Relaxed structures: Pm-3m TbZn(100) on Fm-3m Rh(100)

5 cells of TbZn(100) on 9 of Rh(100), with [02-1] along [011]; the film is strained by +1.5% and +1.5% in the plane and −1.4% along its normal. The learned potential PET-MAD placed the film on the substrate, for up to three pairs of terminations. DFT then relaxed up to 6 Å on each side of the interface, with the rest of the substrate held and the rest of the film rigid, and the same atoms of each slab alone.

The interface (63 Rh, 20 Tb and 20 Zn atoms), relaxed in r2SCAN+rVV10:
103
Lattice="8.0494 0 0 0 8.0494 0 0 0 40.32" pbc="T T F"
Rh 0.005 2.68 7.388
Rh 2.688 2.68 7.388
Rh 5.371 2.68 7.388
Rh 0.005 5.363 7.388
Rh 2.688 5.363 7.388
Rh 5.371 5.363 7.388
Rh 0.005 8.046 7.388
Rh 2.688 8.046 7.388
Rh 5.371 8.046 7.388
Rh 1.343 1.339 9.196
Rh 4.026 1.339 9.196
Rh 6.71 1.339 9.196
Rh 1.343 4.022 9.196
Rh 4.026 4.022 9.196
Rh 6.71 4.022 9.196
Rh 1.343 6.706 9.196
Rh 4.026 6.706 9.196
Rh 6.71 6.706 9.196
Rh 0.001 0 11.089
Rh 2.684 0 11.089
Rh 5.367 0 11.089
Rh 0.001 2.683 11.089
Rh 2.684 2.683 11.089
Rh 5.367 2.683 11.089
Rh 0.001 5.366 11.089
Rh 2.684 5.366 11.089
Rh 5.367 5.366 11.089
Rh 1.342 1.342 12.984
Rh 4.025 1.342 12.984
Rh 6.708 1.342 12.984
Rh 1.342 4.025 12.984
Rh 4.025 4.025 12.984
Rh 6.708 4.025 12.984
Rh 1.342 6.708 12.984
Rh 4.025 6.708 12.984
Rh 6.708 6.708 12.984
Rh 0.008 0.001 14.897
Rh 5.368 0.003 14.892
Rh 2.687 2.682 14.892
Rh 5.366 2.683 14.887
Rh 8.046 2.685 14.892
Rh 2.675 5.365 14.897
Rh 5.365 5.363 14.892
Rh 8.048 5.374 14.897
Rh 2.684 8.041 14.897
Rh 4.011 1.329 16.782
Rh 6.72 1.328 16.782
Rh 1.367 1.369 16.804
Rh 1.316 3.998 16.804
Rh 4.013 4.038 16.782
Rh 6.721 4.037 16.782
Rh 1.342 6.708 16.79
Rh 4.052 6.682 16.804
Rh 6.681 6.734 16.804
Rh 5.366 2.683 18.497
Rh 0.05 0.027 18.627
Rh 2.635 5.34 18.628
Rh 8.023 5.415 18.628
Rh 2.71 8 18.628
Rh 5.334 0.021 18.765
Rh 2.704 2.716 18.763
Rh 8.028 2.651 18.765
Rh 5.399 5.345 18.763
Tb 1.932 1.104 20.824
Tb 0.761 4.265 20.823
Tb 3.789 6.125 20.823
Tb 6.95 7.295 20.824
Tb 5.371 2.688 20.939
Zn 4.565 0.336 22.744
Zn 7.721 1.879 22.745
Zn 3.02 3.492 22.746
Zn 6.178 5.037 22.746
Zn 1.345 6.71 22.778
Tb 2.15 1.084 24.358
Tb 5.371 2.686 24.416
Tb 0.542 4.287 24.358
Tb 3.769 5.907 24.357
Tb 6.973 7.515 24.358
Zn 4.566 0.271 26.063
Zn 7.785 1.881 26.063
Zn 2.956 3.491 26.063
Zn 6.176 5.101 26.063
Zn 1.346 6.71 26.063
Tb 2.151 1.076 27.812
Tb 5.371 2.686 27.812
Tb 0.541 4.295 27.812
Tb 3.761 5.905 27.812
Tb 6.981 7.515 27.812
Zn 4.569 0.272 29.546
Zn 7.789 1.882 29.546
Zn 2.959 3.492 29.546
Zn 6.179 5.102 29.546
Zn 1.349 6.711 29.546
Tb 2.15 1.071 31.327
Tb 5.37 2.681 31.327
Tb 0.54 4.29 31.327
Tb 3.76 5.9 31.327
Tb 6.979 7.51 31.327
Zn 4.567 0.267 32.889
Zn 7.787 1.877 32.889
Zn 2.957 3.487 32.889
Zn 6.177 5.096 32.889
Zn 1.347 6.706 32.889

The strained slab of Pm-3m TbZn(100) alone (20 Tb and 20 Zn atoms), relaxed in r2SCAN+rVV10:
40
Lattice="8.0494 0 0 0 8.0494 0 0 0 25.6" pbc="T T F"
Tb 2.153 1.08 6.928
Tb 5.374 2.689 6.928
Tb 0.544 4.3 6.929
Tb 3.764 5.91 6.928
Tb 6.984 7.519 6.929
Zn 4.568 0.275 8.463
Zn 7.788 1.885 8.464
Zn 2.96 3.495 8.463
Zn 6.178 5.103 8.463
Zn 1.35 6.715 8.464
Tb 2.154 1.08 10.255
Tb 5.373 2.689 10.256
Tb 0.544 4.3 10.255
Tb 3.764 5.909 10.256
Tb 6.983 7.519 10.255
Zn 4.568 0.275 11.974
Zn 7.788 1.884 11.974
Zn 2.958 3.494 11.974
Zn 6.178 5.104 11.974
Zn 1.348 6.714 11.974
Tb 2.153 1.079 13.723
Tb 5.373 2.689 13.723
Tb 0.543 4.299 13.723
Tb 3.763 5.909 13.723
Tb 6.983 7.519 13.723
Zn 4.571 0.276 15.457
Zn 7.791 1.885 15.457
Zn 2.961 3.495 15.457
Zn 6.181 5.105 15.457
Zn 1.351 6.715 15.457
Tb 2.152 1.074 17.238
Tb 5.372 2.684 17.238
Tb 0.542 4.294 17.238
Tb 3.762 5.904 17.238
Tb 6.982 7.514 17.238
Zn 4.569 0.271 18.799
Zn 7.789 1.881 18.799
Zn 2.959 3.49 18.799
Zn 6.179 5.1 18.799
Zn 1.35 6.71 18.799

The interface (63 Rh, 20 Tb and 20 Zn atoms), relaxed in r2SCAN+rVV10:
103
Lattice="8.0494 0 0 0 8.0494 0 0 0 38.4" pbc="T T F"
Rh 0.005 2.68 6.891
Rh 2.688 2.68 6.891
Rh 5.371 2.68 6.891
Rh 0.005 5.363 6.891
Rh 2.688 5.363 6.891
Rh 5.371 5.363 6.891
Rh 0.005 8.046 6.891
Rh 2.688 8.046 6.891
Rh 5.371 8.046 6.891
Rh 1.343 1.339 8.7
Rh 4.026 1.339 8.7
Rh 6.71 1.339 8.7
Rh 1.343 4.022 8.7
Rh 4.026 4.022 8.7
Rh 6.71 4.022 8.7
Rh 1.343 6.706 8.7
Rh 4.026 6.706 8.7
Rh 6.71 6.706 8.7
Rh 0.001 0 10.593
Rh 2.684 0 10.593
Rh 5.367 0 10.593
Rh 0.001 2.683 10.593
Rh 2.684 2.683 10.593
Rh 5.367 2.683 10.593
Rh 0.001 5.366 10.593
Rh 2.684 5.366 10.593
Rh 5.367 5.366 10.593
Rh 1.342 1.342 12.488
Rh 4.025 1.342 12.488
Rh 6.708 1.342 12.488
Rh 1.342 4.025 12.488
Rh 4.025 4.025 12.488
Rh 6.708 4.025 12.488
Rh 1.342 6.708 12.488
Rh 4.025 6.708 12.488
Rh 6.708 6.708 12.488
Rh 0 0 14.402
Rh 2.692 0 14.403
Rh 5.366 0.009 14.402
Rh 0 2.683 14.402
Rh 2.684 2.674 14.403
Rh 5.358 2.683 14.402
Rh 0 5.366 14.39
Rh 2.683 5.366 14.402
Rh 5.367 5.367 14.402
Rh 1.349 1.336 16.285
Rh 4.025 1.342 16.336
Rh 6.701 1.347 16.284
Rh 1.352 4.027 16.296
Rh 4.02 4.017 16.284
Rh 6.709 4.015 16.295
Rh 1.34 6.718 16.296
Rh 4.03 6.715 16.285
Rh 6.699 6.707 16.295
Rh 7.966 0.057 18.14
Rh 0.084 2.629 18.138
Rh 5.311 5.283 18.138
Rh 2.739 5.45 18.14
Rh 2.616 0.021 18.228
Rh 5.437 2.662 18.229
Rh 2.705 2.752 18.229
Rh -0.001 5.366 18.168
Rh 5.345 7.981 18.228
Zn 4.026 1.341 19.779
Zn 7.036 3.772 19.926
Zn 1.591 4.35 19.924
Zn 6.457 6.382 19.922
Zn 1.018 6.956 19.92
Tb 6.554 0.994 20.726
Tb 1.49 1.685 20.71
Tb 4.37 3.876 20.712
Tb 3.679 6.861 20.723
Tb 0.001 5.371 21.906
Zn 4.02 1.344 22.642
Zn 7.178 2.852 22.884
Zn 2.518 4.487 22.883
Zn 5.535 6.245 22.885
Zn 0.888 7.885 22.883
Tb 6.443 0.536 24.61
Tb 1.613 2.146 24.61
Tb 4.833 3.756 24.61
Tb 0.003 5.366 24.61
Tb 3.223 6.976 24.61
Zn 4.028 1.341 26.359
Zn 7.248 2.951 26.359
Zn 2.418 4.561 26.359
Zn 5.638 6.171 26.359
Zn 0.808 7.781 26.359
Tb 6.444 0.536 28.102
Tb 1.614 2.146 28.102
Tb 4.834 3.755 28.102
Tb 0.004 5.365 28.102
Tb 3.224 6.975 28.102
Zn 4.029 1.339 29.925
Zn 7.248 2.949 29.925
Zn 2.419 4.559 29.925
Zn 5.639 6.169 29.925
Zn 0.809 7.779 29.925
Tb 6.443 0.529 31.524
Tb 1.613 2.139 31.524
Tb 4.833 3.749 31.524
Tb 0.003 5.359 31.524
Tb 3.223 6.969 31.524

The strained slab of Pm-3m TbZn(100) alone (20 Tb and 20 Zn atoms), relaxed in r2SCAN+rVV10:
40
Lattice="8.0494 0 0 0 8.0494 0 0 0 25.6" pbc="T T F"
Zn 4.026 1.34 6.788
Zn 7.253 2.955 6.786
Zn 2.412 4.562 6.786
Zn 5.64 6.178 6.785
Zn 0.809 7.783 6.788
Tb 6.444 0.541 8.407
Tb 1.612 2.148 8.408
Tb 4.833 3.76 8.404
Tb 0.002 5.369 8.408
Tb 3.223 6.975 8.407
Zn 4.029 1.345 10.184
Zn 7.247 2.956 10.184
Zn 2.418 4.564 10.184
Zn 5.638 6.175 10.184
Zn 0.809 7.784 10.184
Tb 6.443 0.54 11.886
Tb 1.613 2.15 11.886
Tb 4.833 3.76 11.886
Tb 0.003 5.37 11.886
Tb 3.223 6.98 11.886
Zn 4.028 1.345 13.635
Zn 7.248 2.955 13.635
Zn 2.418 4.565 13.635
Zn 5.638 6.175 13.635
Zn 0.808 7.785 13.635
Tb 6.444 0.54 15.377
Tb 1.614 2.15 15.377
Tb 4.834 3.759 15.377
Tb 0.004 5.369 15.377
Tb 3.224 6.979 15.377
Zn 4.029 1.344 17.2
Zn 7.249 2.954 17.2
Zn 2.419 4.563 17.2
Zn 5.639 6.173 17.2
Zn 0.809 7.783 17.2
Tb 6.443 0.533 18.799
Tb 1.613 2.143 18.799
Tb 4.833 3.753 18.799
Tb 0.003 5.363 18.799
Tb 3.223 6.973 18.799
